Relaxed structures from a DFT study of the asymmetric 80° grain boundary (1 0 1)/(1 -1 0) in MnP-type NiSi

They can include metastable forms and reference structures, such as a clean host or a free molecule. Learned potentials proposed many of the starting structures, and made any amorphous part.

A form of the boundary (128 Ni and 128 Si atoms), relaxed in r2SCAN:
256
Lattice="8.2657 0 -0.0076 2.9212 12.2901 -0.0065 3.9641 1.4021 30.1463" pbc="T T T"
Ni 2.447 1.909 0.686
Ni 6.615 1.958 0.725
Ni 9.354 5.021 0.659
Ni 5.28 5.051 0.715
Ni 3.865 8.184 0.729
Ni 7.941 8.178 0.709
Ni 6.613 11.236 0.72
Si 3.165 5.97 0.809
Ni 10.801 11.239 0.75
Si 4.506 2.857 0.864
Si 10.007 9.08 0.892
Si 8.682 12.117 0.944
Si 8.672 1.05 1.526
Si 7.336 4.106 1.521
Si 5.921 7.241 1.54
Si 4.585 10.339 1.548
Si 1.504 3.353 2.204
Si 8.405 6.487 2.182
Si 7.017 9.593 2.291
Si 2.769 0.307 2.363
Si 4.333 4.611 2.806
Si 2.923 7.771 2.84
Si 5.687 1.552 2.862
Ni 2.203 5.534 2.883
Si 9.856 10.837 2.893
Ni 3.56 2.433 3.011
Ni 6.396 5.551 3.032
Ni 9.081 8.666 3.034
Ni 7.749 2.452 3.082
Ni 4.999 8.69 3.073
Ni 7.749 11.727 3.115
Ni 3.66 11.738 3.169
Ni 4.238 6.463 4.258
Ni 5.587 3.325 4.389
Ni 8.389 6.449 4.42
Ni 6.879 0.308 4.527
Ni 1.506 3.357 4.452
Ni 2.821 9.582 4.458
Si 7.648 4.276 4.62
Si 6.331 7.423 4.55
Ni 7.067 9.617 4.564
Ni 2.757 0.287 4.687
Si 4.927 10.413 4.74
Si 8.93 1.228 4.82
Si 2.232 5.512 5.073
Si 3.537 2.468 5.286
Si 9.093 8.577 5.312
Si 7.793 11.755 5.453
Si 4.636 4.819 5.792
Si 3.221 7.796 5.831
Si 5.873 1.768 6.082
Si 10.296 10.979 6.165
Ni 5.309 7.011 6.481
Si 8.832 3.099 6.615
Si 7.371 5.981 6.631
Ni 6.68 3.836 6.702
Ni 2.588 4.017 6.729
Ni 9.507 6.732 6.65
Ni 4.016 9.802 6.71
Si 6.178 9.161 6.819
Ni 8.279 10.012 6.823
Ni 7.9 1.095 6.94
Si 4.745 12.137 6.962
Ni 3.903 0.969 7.093
Si 8.907 12.111 7.948
Ni 4.678 5.066 7.977
Ni 3.291 7.356 8.053
Si 9.203 8.234 8.225
Ni 11.257 11.442 8.24
Si 3.863 2.983 8.308
Si 10.144 5.407 8.405
Ni 1.783 2.029 8.482
Ni 5.945 2.048 8.517
Si 5.777 7.012 8.577
Ni 5.238 10.333 8.796
Ni 8.016 6.331 8.911
Si 6.818 4.297 8.992
Si 11.361 9.337 9.015
Ni 9.297 10.251 9.106
Si 6.11 12.419 9.2
Si 8.028 1.921 9.505
Si 3.769 6.02 9.848
Si 7.22 10.123 9.76
Ni 8.983 4.106 10.025
Ni 4.858 4.002 10.19
Ni 4.609 8.146 10.236
Ni 8.221 12.245 10.195
Ni 12.369 12.453 10.268
Ni 8.614 8.259 10.437
Si 2.707 2.919 10.554
Si 10.438 11.289 10.663
Si 6.694 7.159 10.768
Si 5.303 2.003 11.028
Si 9.033 6.116 11.057
Si 4.548 10.306 11.061
Ni 3.287 0.908 11.534
Ni 6.989 5.006 11.511
Ni 10.796 9.171 11.539
Ni 7.36 1.008 11.605
Ni 2.78 5.006 11.602
Ni 6.558 9.185 11.745
Si 8.292 3.097 11.98
Si 3.736 7.179 12.096
Si 7.493 11.287 12.133
Si 4.935 4.819 12.414
Si 9.49 0.762 12.486
Si 8.726 9.014 12.563
Ni 10.406 2.852 12.912
Ni 6.231 2.896 12.958
Ni 5.864 6.942 12.982
Ni 9.938 7.024 12.954
Ni 5.425 11.111 13.035
Ni 9.636 11.087 12.968
Si 7.927 5.873 13.439
Si 4.202 1.768 13.453
Si 11.669 9.982 13.492
Si 6.636 0.842 13.877
Si 10.357 4.925 13.858
Si 5.833 9.02 13.95
Ni 8.345 3.79 14.294
Ni 4.164 3.838 14.352
Ni 3.819 7.896 14.364
Ni 7.914 7.936 14.425
Ni 7.541 11.997 14.382
Ni 11.632 12.042 14.407
Si 9.647 1.864 14.85
Si 5.088 5.938 14.883
Si 8.843 10.074 14.915
Si 6.28 3.609 15.235
Si 10.035 7.745 15.268
Si 5.476 11.819 15.3
Ni 3.491 1.641 15.744
Ni 7.209 5.747 15.725
Ni 7.582 1.686 15.769
Ni 11.305 5.787 15.787
Ni 10.96 9.845 15.798
Ni 6.778 9.892 15.856
Si 9.29 4.663 16.201
Si 4.766 8.758 16.293
Si 8.487 12.841 16.274
Si 3.454 3.701 16.659
Si 7.197 7.81 16.711
Si 10.921 11.915 16.697
Ni 9.698 2.572 17.115
Ni 5.487 2.595 17.182
Ni 5.185 6.659 17.197
Ni 9.259 6.741 17.168
Ni 4.717 10.831 17.239
Ni 8.892 10.787 17.192
Si 6.397 4.669 17.587
Si 10.188 8.863 17.737
Si 5.633 12.921 17.665
Si 7.63 2.396 18.018
Si 11.387 6.504 18.055
Si 6.831 10.585 18.17
Ni 8.565 4.498 18.405
Ni 12.343 8.677 18.549
Ni 7.763 12.675 18.546
Ni 4.327 4.512 18.611
Ni 8.134 8.677 18.639
Ni 11.836 12.775 18.617
Si 10.576 3.377 19.089
Si 6.09 7.567 19.094
Si 9.82 11.68 19.122
Si 8.429 6.524 19.382
Si 4.685 2.393 19.487
Si 12.416 10.764 19.597
Ni 6.509 5.424 19.713
Ni 2.755 1.23 19.883
Ni 10.515 5.537 19.914
Ni 6.903 1.438 19.956
Ni 10.265 9.681 19.961
Ni 6.14 9.576 20.125
Si 11.354 7.663 20.303
Si 7.904 3.56 20.39
Si 7.095 11.762 20.645
Si 9.013 1.264 20.95
Ni 5.826 3.431 21.044
Si 3.762 4.346 21.135
Ni 7.107 7.351 21.239
Si 8.305 9.386 21.158
Ni 9.885 3.35 21.354
Si 9.347 6.671 21.573
Ni 9.178 11.635 21.634
Si 4.98 8.275 21.745
Ni 13.341 11.653 21.669
Si 11.26 10.7 21.842
Ni 3.867 2.241 21.91
Si 5.92 5.449 21.925
Ni 11.832 6.327 22.097
Si 6.217 1.572 22.202
Ni 10.446 8.617 22.174
Ni 11.22 12.714 23.057
Si 10.378 1.545 23.189
Ni 7.224 12.587 23.211
Ni 6.845 3.671 23.328
Si 8.945 4.522 23.331
Ni 11.107 3.881 23.44
Ni 12.536 9.666 23.421
Ni 8.443 9.847 23.448
Ni 5.616 6.951 23.5
Si 7.752 7.702 23.52
Si 6.291 10.584 23.536
Ni 9.814 6.672 23.669
Si 4.827 2.704 23.986
Si 9.25 11.915 24.068
Si 11.902 5.887 24.319
Si 10.487 8.864 24.359
Si 7.33 1.927 24.697
Si 6.03 5.106 24.839
Si 11.586 11.215 24.865
Si 12.891 8.171 25.078
Si 6.193 12.455 25.33
Si 10.196 3.269 25.411
Si 7.475 9.407 25.531
Ni 12.366 13.396 25.464
Ni 8.056 4.066 25.586
Si 8.792 6.26 25.6
Ni 8.244 13.375 25.623
Ni 12.302 4.101 25.692
Ni 6.735 7.234 25.73
Ni 13.617 10.326 25.698
Ni 9.536 10.358 25.762
Ni 10.885 7.22 25.893
Ni 11.463 1.945 26.982
Ni 7.374 1.956 27.035
Ni 6.042 5.017 27.116
Ni 10.124 4.993 27.078
Ni 8.727 8.132 27.119
Ni 7.374 11.231 27.069
Ni 11.563 11.25 27.139
Si 5.267 2.846 27.257
Si 12.2 5.911 27.31
Ni 12.92 8.149 27.268
Si 10.79 9.072 27.344
Si 9.437 12.131 27.289
Si 12.354 13.376 27.787
Si 8.107 4.09 27.859
Si 13.619 10.33 27.946
Si 6.718 7.196 27.968
Si 10.538 3.344 28.602
Si 9.202 6.441 28.611
Si 7.787 9.577 28.629
Si 6.451 12.633 28.624
Si 6.441 1.565 29.206
Si 5.116 4.603 29.258
Si 11.958 7.713 29.341
Si 10.617 10.825 29.286
Ni 4.322 2.444 29.4
Ni 8.51 2.446 29.43
Ni 7.182 5.504 29.442
Ni 11.258 5.499 29.421
Ni 9.843 8.632 29.435
Ni 8.508 11.725 29.426
Ni 5.769 8.662 29.492
Ni 12.676 11.774 29.464

A form of the boundary (138 Ni and 138 Si atoms), relaxed in r2SCAN:
276
Lattice="8.2657 0 0.0031 2.9212 12.2901 0.0033 0.4194 2.8674 32.6951" pbc="T T T"
Si 9.598 8.848 0.331
Si 4.013 2.688 0.383
Si 2.674 5.774 0.363
Si 8.268 11.91 0.359
Si 8.187 0.877 1.008
Si 6.854 3.935 0.999
Si 5.507 7.023 0.986
Si 4.172 10.107 0.962
Ni 4.728 4.839 1.133
Ni 3.39 7.929 1.12
Ni 10.324 10.996 1.127
Ni 1.985 1.789 1.217
Ni 6.071 1.769 1.17
Ni 8.918 4.864 1.206
Ni 7.572 7.944 1.175
Ni 6.24 11.02 1.182
Ni 6.777 5.726 2.534
Ni 5.422 8.849 2.527
Ni 8.102 2.68 2.612
Ni 2.68 5.768 2.626
Ni 9.617 8.855 2.581
Ni 4.113 11.894 2.563
Ni 8.301 11.92 2.62
Ni 4.015 2.694 2.653
Si 7.506 9.749 2.741
Si 3.259 0.516 2.792
Si 1.9 3.594 2.801
Si 8.833 6.678 2.76
Si 6.077 1.795 3.447
Si 4.745 4.831 3.389
Si 3.392 7.934 3.379
Si 10.349 10.995 3.404
Si 5.814 7.16 4.016
Si 4.487 10.233 4.119
Si 0.279 1.008 4.157
Si 7.147 4.126 4.173
Si 8.692 8.435 4.716
Si 3.064 2.29 4.813
Si 1.711 5.333 4.768
Ni 7.884 6.275 4.842
Ni 6.563 9.323 4.832
Si 7.392 11.478 4.753
Ni 0.945 3.181 4.95
Ni 3.779 6.249 4.919
Ni 5.269 12.378 4.9
Ni 5.131 3.225 5.029
Ni 2.485 9.331 4.963
Ni 9.452 12.437 4.974
Ni 5.81 7.142 6.211
Ni 9.872 7.115 6.232
Ni 4.385 0.97 6.298
Ni 8.598 10.188 6.268
Ni 0.273 0.956 6.421
Ni 2.938 4.053 6.389
Ni 7.06 4.259 6.421
Ni 4.56 10.198 6.363
Si 6.493 1.993 6.524
Si 3.695 7.955 6.507
Si 4.93 5.082 6.582
Si 10.657 11.079 6.595
Si 6.657 9.063 7.064
Si 0.726 3.196 7.214
Si 7.808 6.555 7.166
Si 5.286 12.305 7.175
Si 3.45 2.328 7.872
Si 7.801 11.618 7.863
Si 1.802 6.234 8.326
Si 3.573 9.47 8.343
Ni 5.537 1.536 8.502
Ni 5.958 5.916 8.513
Ni 1.404 1.492 8.62
Ni 8.155 4.837 8.631
Ni 5.658 10.419 8.654
Ni 9.721 10.436 8.695
Si 10.52 12.834 8.713
Ni 2.144 3.94 8.882
Si 4.027 5.071 9.098
Si 6.257 3.689 9.162
Si 7.7 9.172 9.161
Si 10.013 8.27 9.585
Si 5.455 12.287 9.81
Ni 3.782 7.162 9.949
Ni 4.244 2.932 10.044
Ni 8.053 7.018 9.965
Ni 8.275 2.856 10.13
Ni 3.494 11.142 10.084
Ni 7.572 11.234 10.129
Si 4.804 9.19 10.523
Si 9.229 4.994 10.614
Si 5.594 1.021 10.663
Si 2.135 2.466 10.789
Si 5.912 6.841 10.758
Si 9.695 10.95 10.998
Ni 3.106 4.794 11.328
Ni 7.128 4.851 11.332
Ni 6.902 8.915 11.408
Ni 2.718 8.981 11.549
Ni 10.638 13.032 11.48
Ni 6.478 13.086 11.624
Si 5.182 3.717 11.931
Si 8.963 7.845 11.918
Si 4.387 11.928 12.039
Si 3.155 6.858 12.247
Si 7.647 2.836 12.34
Si 6.874 10.959 12.379
Ni 5.201 5.811 12.775
Ni 9.386 5.751 12.784
Ni 4.856 9.836 12.842
Ni 1.454 1.733 12.896
Ni 5.659 1.674 12.901
Ni 8.932 9.895 12.909
Si 2.411 3.823 13.305
Si 6.137 7.884 13.314
Si 9.864 12.012 13.37
Si 7.304 5.566 13.666
Si 3.579 1.527 13.806
Si 2.787 9.696 13.783
Ni 4.528 3.622 14.224
Ni 4.063 7.739 14.222
Ni 8.248 7.688 14.203
Ni 8.614 3.669 14.267
Ni 3.709 11.793 14.271
Ni 7.796 11.834 14.295
Si 2.059 6.615 14.714
Si 6.611 2.549 14.757
Si 5.778 10.708 14.763
Si 4.509 5.685 15.114
Si 0.759 1.582 15.156
Si 8.205 9.741 15.164
Ni 2.488 4.547 15.612
Ni 6.188 8.625 15.627
Ni 9.922 12.738 15.626
Ni 6.564 4.607 15.655
Ni 2.008 8.667 15.682
Ni 5.737 12.77 15.688
Si 3.757 2.602 16.146
Si 7.491 6.708 16.144
Si 2.927 10.774 16.172
Si 8.692 4.389 16.523
Si 7.861 12.561 16.548
Si 4.127 8.455 16.55
Ni 5.881 2.393 17.006
Ni 9.61 6.496 17.013
Ni 5.054 10.556 17.04
Ni 1.696 2.426 17.069
Ni 5.43 6.538 17.068
Ni 9.131 10.616 17.083
Si 3.414 5.422 17.53
Si 10.859 13.581 17.539
Si 7.109 9.478 17.581
Si 5.841 4.455 17.932
Si 5.008 12.615 17.938
Si 9.559 8.548 17.98
Ni 3.822 3.329 18.399
Ni 7.909 3.37 18.424
Ni 3.004 11.494 18.427
Ni 7.555 7.425 18.472
Ni 3.37 7.476 18.491
Ni 7.09 11.542 18.47
Si 8.831 5.468 18.911
Si 8.039 13.637 18.889
Si 4.315 9.597 19.028
Si 1.755 3.151 19.324
Si 5.482 7.279 19.381
Si 9.207 11.34 19.39
Ni 2.687 5.268 19.786
Ni 10.164 13.43 19.798
Ni 5.96 13.49 19.794
Ni 6.762 5.327 19.853
Ni 2.232 9.412 19.91
Ni 6.418 9.352 19.92
Si 4.744 4.204 20.316
Si 8.464 8.305 20.448
Si 3.972 12.328 20.354
Si 7.231 3.236 20.656
Si 2.655 7.319 20.776
Si 6.436 11.446 20.764
Ni 5.141 2.078 21.071
Ni 8.9 6.183 21.146
Ni 0.981 2.131 21.214
Ni 4.717 6.248 21.287
Ni 4.49 10.312 21.363
Ni 8.512 10.37 21.366
Si 1.924 4.213 21.697
Si 5.706 8.322 21.937
Si 9.484 12.698 21.906
Si 6.025 14.142 22.032
Si 2.39 10.17 22.081
Si 6.815 5.973 22.172
Ni 4.046 3.93 22.566
Ni 8.124 4.021 22.611
Ni 3.343 12.307 22.565
Ni 7.837 8.001 22.745
Ni 3.565 8.145 22.729
Ni 7.375 12.231 22.651
Si 6.163 2.876 22.885
Si 1.605 6.893 23.109
Si 3.918 5.991 23.534
Si 5.362 11.475 23.532
Si 7.591 10.092 23.597
Ni 9.475 11.223 23.813
Si 1.098 2.329 23.981
Ni 1.897 4.727 24
Ni 5.961 4.744 24.041
Ni 3.463 10.326 24.064
Ni 10.214 13.671 24.074
Ni 5.66 9.247 24.182
Ni 6.081 13.628 24.193
Si 8.046 5.694 24.352
Si 9.816 8.929 24.368
Si 3.817 3.546 24.832
Si 8.168 12.836 24.822
Si 6.332 2.859 25.52
Si 3.81 8.609 25.528
Si 10.892 11.968 25.48
Si 4.962 6.1 25.631
Si 0.962 4.085 26.099
Si 6.688 10.081 26.112
Si 7.923 7.208 26.187
Si 5.126 13.17 26.171
Ni 7.058 4.965 26.331
Ni 4.559 10.904 26.273
Ni 8.68 11.111 26.305
Ni 11.345 14.207 26.273
Ni 3.021 4.975 26.426
Ni 7.233 14.193 26.396
Ni 1.746 8.049 26.463
Ni 5.808 8.021 26.483
Ni 2.167 2.726 27.721
Ni 9.134 5.832 27.731
Ni 6.487 11.939 27.666
Ni 10.673 11.983 27.745
Ni 6.349 2.786 27.795
Ni 7.839 8.915 27.776
Si 4.226 3.685 27.942
Ni 5.055 5.84 27.862
Ni 3.734 8.889 27.852
Si 9.907 9.831 27.926
Si 8.555 12.874 27.882
Si 2.927 6.728 27.978
Si 4.472 11.037 28.522
Si 11.34 14.155 28.537
Si 7.131 4.93 28.575
Si 5.804 8.003 28.678
Si 5.542 13.368 29.247
Si 1.269 4.168 29.291
Si 8.226 7.229 29.315
Si 6.873 10.332 29.306
Si 2.785 8.486 29.935
Si 9.718 11.57 29.893
Si 8.359 14.648 29.902
Si 4.112 5.414 29.954
Ni 7.604 12.469 30.041
Ni 3.317 3.243 30.075
Ni 7.505 3.27 30.131
Ni 2.002 6.308 30.114
Ni 8.939 9.395 30.069
Ni 3.517 12.483 30.082
Ni 6.196 6.314 30.168
Ni 4.842 9.437 30.16
Ni 5.379 4.143 31.513
Ni 4.046 7.219 31.519
Ni 2.701 10.299 31.489
Ni 5.548 13.394 31.525
Ni 9.633 13.374 31.477
Ni 1.294 4.168 31.567
Ni 8.228 7.234 31.574
Ni 6.89 10.324 31.561
Si 7.446 5.056 31.732
Si 6.112 8.141 31.708
Si 4.764 11.228 31.695
Si 3.432 14.286 31.687
Si 3.35 3.253 32.336
Si 8.944 9.389 32.331
Si 7.605 12.475 32.312
Si 2.021 6.316 32.363

A form of the boundary (138 Ni and 138 Si atoms), relaxed in r2SCAN:
276
Lattice="8.2657 0 -0.0064 2.9212 12.2901 -0.0127 -0.9452 -2.5245 32.5508" pbc="T T T"
Si 6.124 7.318 0.322
Si 0.542 1.143 0.373
Si 7.481 4.217 0.377
Si 4.796 10.388 0.371
Si 8.964 8.58 0.943
Si 3.394 2.397 1.001
Si 2.04 5.488 1.016
Si 7.652 11.62 0.98
Ni 2.603 0.222 1.138
Ni 8.183 6.4 1.088
Ni 6.853 9.459 1.138
Ni 6.792 0.25 1.216
Ni 1.271 3.298 1.159
Ni 5.462 3.3 1.219
Ni 4.102 6.427 1.188
Ni 2.773 9.494 1.178
Ni 4.682 1.113 2.548
Ni 1.965 7.367 2.494
Ni 0.557 1.128 2.637
Ni 3.292 4.187 2.571
Ni 7.487 4.239 2.645
Ni 6.127 7.326 2.587
Ni 8.914 10.333 2.571
Si 5.359 5.136 2.732
Ni 4.849 10.382 2.663
Si 4.025 8.237 2.789
Si 2.712 11.207 2.805
Si 6.711 2.072 2.853
Si 8.211 6.483 3.3
Si 2.683 0.21 3.401
Si 1.239 3.328 3.417
Si 6.915 9.413 3.425
Si 2.344 5.739 4.042
Si 3.782 2.503 4.116
Si 8.063 11.792 4.119
Si 9.318 8.699 4.187
Si 7.87 0.592 4.651
Si 5.204 6.909 4.713
Si 6.516 3.91 4.8
Ni 4.335 4.754 4.826
Ni 1.687 1.578 4.927
Ni 8.521 4.999 4.913
Ni 3.118 7.856 4.911
Si 3.933 10.008 4.876
Ni 7.321 7.728 4.985
Ni 6.023 10.847 4.982
Ni 5.901 1.716 5.061
Ni 10.078 10.785 5.063
Si 1.842 3.61 5.837
Ni 6.328 5.67 6.288
Ni 2.255 5.844 6.297
Ni 7.958 11.677 6.301
Si 8.004 2.117 6.449
Ni 3.771 2.578 6.377
Ni 5.227 8.619 6.359
Ni 9.382 8.415 6.469
Si 7.381 9.522 6.487
Ni 0.696 -0.194 6.601
Si 2.948 0.399 6.553
Si 8.378 6.448 6.929
Si 4.34 4.73 7.025
Ni 8.606 4.157 7.324
Si 3.229 7.714 7.258
Ni 6.197 3.304 7.472
Si 5.391 1.198 7.562
Si 9.848 11.306 7.551
Si 4.254 10.179 7.701
Si 5.811 7.279 8.117
Si 2.345 3.399 8.204
Ni 7.574 1.21 8.509
Ni 3.369 1.333 8.647
Ni 2.319 9.396 8.619
Ni 6.491 9.442 8.57
Ni 3.12 5.512 8.694
Ni 7.112 5.523 8.714
Si 1.377 0.223 8.846
Si 8.532 8.311 8.802
Si 5.139 4.377 9.262
Si 7.656 3.372 9.376
Si 6.627 11.51 9.43
Si 2.885 7.482 9.682
Ni 5.53 2.198 9.843
Ni 4.586 10.417 9.943
Ni 8.664 10.409 9.918
Ni 1.356 2.264 9.985
Ni 9.206 6.34 10.012
Ni 5.034 6.413 10.143
Si 6.733 0.201 10.366
Si 2.258 4.439 10.511
Si 5.905 8.506 10.524
Si 2.503 10.188 10.819
Si 3.48 2.088 10.853
Si 7.164 6.159 10.932
Ni 0.58 0.014 11.26
Ni 4.691 0.081 11.333
Ni 4.378 4.171 11.434
Ni 8.457 4.2 11.404
Ni 8.05 8.252 11.368
Ni 3.88 8.325 11.515
Si 6.448 3.069 11.796
Si 5.57 11.247 11.844
Si 1.816 7.177 11.944
Si 0.57 2.083 12.212
Si 8.032 10.314 12.237
Si 4.301 6.236 12.36
Ni 2.629 1.031 12.738
Ni 6.813 0.976 12.682
Ni 2.3 5.1 12.804
Ni 6.383 5.126 12.826
Ni 6.005 9.197 12.796
Ni 10.075 9.248 12.825
Si -0.163 -0.94 13.225
Si 3.552 3.121 13.274
Si 7.3 7.257 13.3
Si 4.753 0.808 13.614
Si 8.496 4.938 13.677
Si 3.932 9.038 13.731
Ni 5.676 2.934 14.106
Ni 4.871 11.137 14.14
Ni 1.488 2.977 14.161
Ni 9.414 7.045 14.204
Ni 8.96 11.182 14.163
Ni 5.246 7.096 14.254
Si 7.74 1.842 14.611
Si 3.222 5.976 14.72
Si 6.949 10.056 14.678
Si 1.919 0.906 15.04
Si 5.652 4.99 15.078
Si 9.385 9.116 15.1
Ni -0.1 -0.228 15.525
Ni 3.633 3.871 15.546
Ni 3.982 -0.177 15.576
Ni 7.716 3.906 15.564
Ni 7.364 7.983 15.584
Ni 3.182 8.028 15.656
Si 4.913 1.923 16.024
Si 8.647 6.029 16.105
Si 4.114 10.146 16.094
Si 1.569 3.709 16.443
Si 6.103 -0.408 16.454
Si 5.303 7.815 16.524
Ni 7.034 1.709 16.892
Ni 2.852 1.755 16.964
Ni 2.501 5.832 16.984
Ni 6.584 5.867 17.002
Ni 6.235 9.915 16.972
Ni 10.316 9.966 17.023
Si 0.832 0.622 17.448
Si 4.565 4.748 17.47
Si 8.297 8.832 17.508
Si 6.994 3.762 17.828
Si 3.268 -0.318 17.87
Si 2.476 7.896 17.937
Ni 4.971 2.642 18.294
Ni 0.802 2.693 18.344
Ni 5.346 -1.399 18.408
Ni 4.541 6.804 18.442
Ni 8.729 6.761 18.387
Ni 4.178 10.846 18.372
Si 6.284 0.7 18.817
Si 1.72 4.8 18.871
Si 5.463 8.93 18.934
Si 2.916 2.481 19.248
Si 6.665 6.617 19.274
Si 10.379 10.678 19.323
Ni 0.141 0.49 19.723
Ni 3.834 4.612 19.722
Ni 7.916 4.638 19.744
Ni 4.212 0.541 19.752
Ni 7.588 8.707 19.81
Ni 3.403 8.762 19.866
Si 5.915 3.502 20.188
Si 2.184 -0.576 20.311
Si 9.646 7.655 20.336
Si 8.401 2.56 20.604
Si 4.646 -1.509 20.704
Si 3.769 6.669 20.752
Ni 6.336 1.413 21.033
Ni 1.76 5.538 21.144
Ni 5.838 5.567 21.114
Ni 2.167 1.486 21.18
Ni 5.526 9.657 21.215
Ni 9.637 9.724 21.288
Si 3.053 3.579 21.616
Si 7.713 -0.45 21.728
Si 6.737 7.65 21.694
Si 4.311 1.232 22.024
Si 7.958 5.299 22.037
Si 3.484 9.537 22.182
Ni 5.183 3.325 22.405
Ni 1.011 3.398 22.536
Ni 1.552 -0.671 22.63
Ni 5.631 -0.68 22.605
Ni 8.86 7.474 22.563
Ni 4.686 7.54 22.705
Si 7.331 2.256 22.866
Si 3.589 -1.772 23.117
Si 2.561 6.366 23.172
Si 5.078 5.361 23.286
Si 1.684 1.427 23.746
Si 8.839 9.514 23.702
Ni 3.105 4.215 23.834
Ni 7.897 0.342 23.929
Ni 7.096 4.226 23.854
Ni 6.848 8.405 23.901
Ni 3.726 0.296 23.978
Ni 2.642 8.528 24.039
Si 7.872 6.339 24.344
Si 4.405 2.459 24.431
Si 5.962 -0.441 24.847
Si 0.369 -1.568 24.996
Si 4.825 8.539 24.986
Ni 4.019 6.434 25.076
Ni 1.61 5.581 25.224
Si 6.987 2.024 25.29
Si 5.877 5.008 25.523
Si 1.838 3.29 25.619
Ni 9.52 9.932 25.947
Si 7.269 9.338 25.994
Si 2.835 0.216 26.061
Ni 0.834 1.323 26.079
Si 2.212 7.621 26.099
Ni 2.259 -1.939 26.247
Ni 4.99 1.119 26.189
Ni 6.446 7.16 26.171
Ni 7.961 3.894 26.251
Ni 3.889 4.068 26.26
Si 8.374 6.128 26.711
Ni 0.138 -1.047 27.484
Ni 4.316 8.022 27.487
Ni 4.193 -1.109 27.566
Ni 7.098 1.882 27.637
Ni 2.896 2.01 27.563
Ni 1.696 4.739 27.635
Ni 8.53 8.16 27.621
Si 6.283 -0.271 27.672
Ni 5.881 4.984 27.722
Si 3.701 5.827 27.748
Si 5.013 2.829 27.835
Si 2.347 9.146 27.897
Si 2.153 -2.054 28.429
Si 0.898 1.039 28.361
Si 6.434 7.235 28.432
Si 7.872 3.999 28.506
Si 3.301 0.325 29.123
Si 8.977 6.41 29.131
Si 7.534 9.528 29.147
Si 2.005 3.255 29.248
Si 7.504 -1.47 29.743
Si 3.506 7.666 29.695
Si 6.192 1.501 29.758
Si 4.858 4.602 29.815
Ni 5.367 -0.644 29.885
Ni 2.729 5.499 29.903
Ni 9.66 8.61 29.911
Ni 1.302 -0.595 29.977
Ni 4.089 2.412 29.961
Ni 6.925 5.551 29.977
Ni 5.534 8.625 30
Ni 8.251 2.371 30.054
Ni 4.755 6.438 31.329
Ni 3.424 9.488 31.331
Ni 7.444 0.244 31.37
Ni 3.364 0.279 31.409
Ni 6.114 3.311 31.36
Ni 8.945 6.44 31.389
Ni 7.613 9.516 31.41
Ni 2.033 3.338 31.46
Si 8.176 4.25 31.532
Si 6.823 7.341 31.547
Si 2.565 -1.882 31.568
Si 1.252 1.158 31.605
Si 5.42 -0.65 32.176
Si 4.093 2.42 32.226
Si 2.736 5.521 32.171
Si 9.675 8.595 32.175
